Relaxed point defects in Ti2NbWC4 (I-4m2)

Each is one defect in a periodic cell, named by the atoms that it adds and removes. Nearby atoms may have rearranged, and its site needn't be the most stable one. Unless it was free, the lattice is the bulk crystal's, which may come from another functional.

Cu in place of one Ti atom (C40CuNb10Ti19W10), relaxed in r2SCAN:
80
Lattice="-8.7289 4.3644 0 -4.3644 -8.7289 0 4.3644 0 8.7461" pbc="T T T"
Ti -4.366 -8.708 0.02
Nb -6.517 -6.542 0.021
Ti -8.726 -4.359 0.013
Ti -4.356 -4.38 0.013
Nb -10.932 -2.184 0.015
C -8.721 -2.184 0.021
C -4.358 -2.172 0.022
Ti -4.356 0.009 0
C -8.73 2.176 0.022
C -4.367 2.185 0.039
C -6.574 -6.542 2.223
Cu -4.352 -6.532 2.191
W -10.943 -4.353 2.189
C -8.725 -4.364 2.153
W -6.509 -4.38 2.189
W -2.198 -4.376 2.186
C -4.355 -4.326 2.155
C -10.875 -2.186 2.217
Ti -8.684 -2.183 2.193
C -6.53 -2.184 2.218
C -2.178 -2.18 2.22
Ti -4.365 -2.133 2.191
C -8.73 -0.012 2.15
W -6.547 0.006 2.189
C -4.358 0.015 2.157
W -2.153 0.016 2.193
C -0.004 -0.033 2.157
Ti -8.725 2.137 2.188
C -6.559 2.187 2.224
Ti -4.404 2.184 2.174
C -8.719 -2.183 4.337
C -2.183 -8.723 4.391
Ti -6.523 -6.543 4.358
C -4.362 -6.546 4.399
Ti -2.2 -6.549 4.353
Nb -8.724 -4.368 4.361
C -6.54 -4.37 4.39
Nb -4.359 -4.383 4.359
C -2.181 -4.367 4.39
Ti -6.531 -2.186 4.376
C -4.359 -2.174 4.351
Ti -2.181 -2.18 4.376
C -0.001 -2.185 4.353
Nb -8.727 -0.005 4.375
C -6.542 0.002 4.398
Nb -4.36 0.014 4.384
C -2.178 0.008 4.396
Nb -0.001 0.025 4.365
Ti -6.554 2.19 4.377
C -4.368 2.184 4.355
C -2.176 -6.545 6.529
W -8.737 -2.197 6.501
C -6.544 -2.186 6.525
C -2.179 -2.183 6.525
C -6.546 2.188 6.527
C -2.18 2.188 6.532
W -4.347 -6.526 6.624
C -8.727 -4.361 6.59
Ti -6.546 -4.365 6.559
C -4.36 -4.369 6.599
Ti -2.173 -4.367 6.562
C 0.002 -4.366 6.59
W -4.363 -2.214 6.559
W 0.002 -2.178 6.559
Ti -6.545 -0.001 6.556
C -4.362 0.001 6.594
Ti -2.181 0.006 6.564
C 0.005 0.008 6.596
Ti 2.183 0.006 6.558
W -4.362 2.213 6.564
C 0.004 -6.545 8.723
C -6.551 -4.359 8.731
C -2.171 -4.365 8.73
Nb -2.168 -2.184 8.741
Nb 2.184 -2.181 8.743
C -6.549 -0.002 8.726
Ti -4.368 -0.013 8.738
C -2.182 0.001 8.723
C 2.189 0.004 8.732
Nb -2.193 2.186 8.745

Cu in place of one Nb atom (C40CuNb9Ti20W10), relaxed in r2SCAN:
80
Lattice="-8.7289 4.3644 0 -4.3644 -8.7289 0 4.3644 0 8.7461" pbc="T T T"
Nb -6.534 -6.55 0.001
C -4.361 -6.544 0.017
Ti -8.733 -4.373 0.001
C -8.729 -2.181 0.022
Nb -6.546 -2.172 0
C -4.358 -2.172 0.027
Ti -8.725 0.005 0.004
C -8.727 2.181 0.013
Nb -6.552 2.175 0
C -4.36 2.178 0.031
Ti -4.354 0.005 0.063
C 0.006 0.001 2.133
Ti -4.358 -6.569 2.22
C -6.532 -6.548 2.225
C -2.189 -6.549 2.223
W -10.966 -4.364 2.187
C -8.724 -4.367 2.157
W -6.516 -4.364 2.189
C -4.35 -4.365 2.158
W -2.185 -4.365 2.197
Ti -8.73 -2.196 2.186
C -6.545 -2.182 2.216
Ti -4.358 -2.172 2.192
C -2.169 -2.177 2.224
Ti 0.001 -2.154 2.227
C -8.739 0.004 2.159
W -6.572 0.003 2.197
C -4.362 0.006 2.167
W -2.115 0.007 2.201
C -6.554 2.187 2.225
Ti -4.362 2.189 2.203
C -8.732 -2.19 4.342
C -4.357 -2.171 4.349
Ti -2.216 -6.582 4.369
C -4.359 -6.537 4.375
C -10.908 -4.366 4.366
Nb -8.681 -4.355 4.369
C -6.535 -4.366 4.397
C -2.179 -4.363 4.393
Nb -4.371 -4.315 4.387
Ti -6.544 -2.18 4.374
C 0 -2.187 4.374
Ti -2.143 -2.144 4.373
Nb -8.718 -0.046 4.382
C -6.552 0.006 4.402
Nb -4.405 -0.007 4.352
C -2.176 0.004 4.371
Ti -6.586 2.218 4.372
C -4.361 2.184 4.352
Ti -2.136 2.15 4.372
Cu 0.009 0.002 4.479
C -2.184 -6.551 6.519
C -6.544 -2.18 6.529
C -2.175 -2.172 6.521
Ti -2.151 0.004 6.523
Ti 2.157 0 6.525
C -6.547 2.192 6.521
W -4.358 2.172 6.538
C -2.175 2.173 6.52
W -4.356 -6.582 6.555
W -0.008 -6.556 6.552
C -8.73 -4.373 6.576
Ti -6.531 -4.364 6.555
C -4.357 -4.363 6.589
Ti -2.182 -4.363 6.55
C -0.002 -4.359 6.587
W -4.351 -2.158 6.563
W -0.004 -2.142 6.557
Ti -6.553 0.003 6.551
C -4.357 0.01 6.588
C 0.004 0.001 6.623
Ti -8.728 -4.363 8.692
C -6.549 -4.367 8.716
C -2.179 -4.363 8.723
Ti 0.002 -4.359 8.735
Nb -6.552 -2.181 8.741
Nb 2.193 -2.173 8.744
C -6.545 0.004 8.725
C -2.183 0.003 8.731
C 2.193 0.002 8.723

Cu in place of one W atom (C40CuNb10Ti20W9), relaxed in r2SCAN:
80
Lattice="-8.7289 4.3644 0 -4.3644 -8.7289 0 4.3644 0 8.7461" pbc="T T T"
C -4.364 -6.551 0.003
Ti -4.366 -4.371 0.001
Nb -10.89 -2.179 0
C -8.714 -2.176 0.021
C -4.369 -2.186 0.022
Nb -2.192 -2.182 0.016
Ti -8.719 0.015 0.017
C -8.725 2.189 0.026
C -4.362 2.187 0.088
Ti -4.357 -6.551 2.133
C 0 0.004 2.149
C -2.176 -6.55 2.216
C -6.547 -6.544 2.216
C -8.722 -4.361 2.162
W -6.549 -4.404 2.19
C -4.365 -4.368 2.152
W -2.195 -4.398 2.194
W -10.896 -4.348 2.186
Ti -8.724 -2.182 2.188
C -6.54 -2.184 2.216
Ti -4.356 -2.182 2.196
C -2.181 -2.18 2.222
Ti -0.002 -2.172 2.189
C -8.722 0.003 2.154
W -6.515 0.018 2.188
C -4.36 0.003 2.155
W -2.197 0.046 2.189
C -6.544 2.191 2.222
Ti -4.366 2.183 2.23
C -4.363 -6.547 4.283
C -8.719 -2.188 4.349
C -2.182 -8.715 4.4
Ti -6.521 -6.545 4.42
Ti -2.199 -6.545 4.407
Nb -8.728 -4.36 4.401
C -6.542 -4.373 4.399
Nb -4.36 -4.394 4.394
C -2.185 -4.367 4.401
Ti -6.533 -2.184 4.363
C -4.357 -2.184 4.354
Ti -2.177 -2.18 4.384
C -0.003 -2.177 4.352
Nb -8.731 -0.012 4.356
C -6.545 0 4.377
Nb -4.358 0.013 4.373
C -2.171 0.006 4.4
Nb 0.004 0.034 4.396
Ti -6.56 2.189 4.372
C -4.367 2.194 4.367
C -2.103 -6.547 6.53
Ti -2.234 -4.385 6.549
C -6.522 -2.176 6.519
C -2.179 -2.18 6.529
C 2.164 -2.185 6.525
C -2.255 2.186 6.536
Cu -4.372 -6.543 6.645
C -8.725 -4.363 6.592
Ti -6.512 -4.414 6.56
C 0.007 -4.383 6.594
C -4.359 -4.283 6.583
W 0.068 -2.283 6.55
W -8.62 -2.114 6.571
W -4.425 -2.078 6.551
C 0.001 -0.079 6.584
Ti -6.543 0.002 6.557
C -4.365 0.022 6.603
Ti -2.124 0.025 6.559
Ti 2.154 0.052 6.56
W -4.467 2.117 6.565
Nb -2.208 -6.544 8.703
Ti -8.726 -4.366 8.72
C -6.538 -4.369 8.719
Ti -4.36 -4.381 8.711
C -2.19 -4.363 8.719
Nb -2.177 -2.179 8.735
C -6.541 0.004 8.743
C -2.169 0.002 8.719
Ti 0.002 0.017 8.715
C 2.179 0.006 8.72
Nb -2.155 2.182 8.72

Cu in place of one C atom (C39CuNb10Ti20W10), relaxed in r2SCAN:
80
Lattice="-8.7289 4.3644 0 -4.3644 -8.7289 0 4.3644 0 8.7461" pbc="T T T"
Nb -6.532 -6.558 0.009
C -8.725 -6.543 0.013
C -4.362 -6.544 0.026
Ti -4.352 -4.367 -0.001
Nb -10.916 -2.193 0.012
C -8.72 -2.174 0.02
Nb -6.541 -2.182 0.002
C -4.365 -2.191 0.023
Nb -2.173 -2.168 0.014
C -8.726 2.182 0.029
Nb -6.556 2.198 0.009
C -8.664 -4.359 2.149
Cu 0.004 0.002 2.109
C -6.554 -6.551 2.224
Ti -4.352 -6.378 2.19
W -10.689 -4.37 2.196
W -6.588 -4.38 2.19
W -2.177 -4.365 2.201
C -4.369 -4.341 2.158
C -10.891 -2.188 2.227
C -6.544 -2.18 2.224
Ti -4.361 -2.217 2.19
C -2.196 -2.174 2.223
Ti -8.725 -2.145 2.186
C -8.718 -0.02 2.154
W -6.499 0.018 2.188
C -4.423 -0.001 2.151
W -2.398 0.011 2.191
Ti -8.735 2.018 2.185
C -6.533 2.191 2.224
Ti -4.363 2.184 2.183
Ti -2.185 -6.566 4.365
C -4.362 -6.546 4.351
Nb -8.718 -4.373 4.407
C -6.536 -4.359 4.401
Nb -4.338 -4.368 4.391
C -2.179 -4.362 4.408
Nb -0.018 -4.356 4.381
C -8.718 -2.176 4.358
Ti -6.545 -2.178 4.378
C -4.368 -2.183 4.361
Ti -2.172 -2.159 4.367
C 0.004 -2.179 4.354
C -6.55 -0.001 4.398
Nb -4.369 0.011 4.4
C -2.184 -0.001 4.394
C 2.189 0.003 4.393
Ti -6.558 2.197 4.367
C -4.362 2.183 4.364
Ti -2.166 2.17 4.367
Nb 0 0.003 4.532
C -2.179 -6.539 6.529
C -6.541 -2.177 6.529
C -2.181 -2.182 6.53
C -6.547 2.176 6.528
C -2.177 2.185 6.527
W -4.366 -6.502 6.566
W 0.005 -6.489 6.566
C -8.721 -4.357 6.557
Ti -6.522 -4.37 6.555
Ti -2.183 -4.369 6.554
C 0.004 -4.365 6.598
C -4.356 -4.349 6.594
W -4.359 -2.179 6.565
W -0.001 -2.241 6.566
Ti -6.542 0.008 6.567
C -4.367 -0.011 6.599
Ti -2.199 0.012 6.568
C -0.001 -0.002 6.613
Ti 2.185 0 6.559
W -4.356 2.145 6.565
Ti -8.726 -4.365 8.546
C -6.533 -4.358 8.719
Ti -4.351 -4.365 8.723
C -2.177 -4.362 8.724
C -6.543 0.001 8.721
Ti -4.373 0.005 8.732
C -2.181 0.001 8.719
Ti -0.007 0.006 8.711
C 2.174 -0.001 8.718
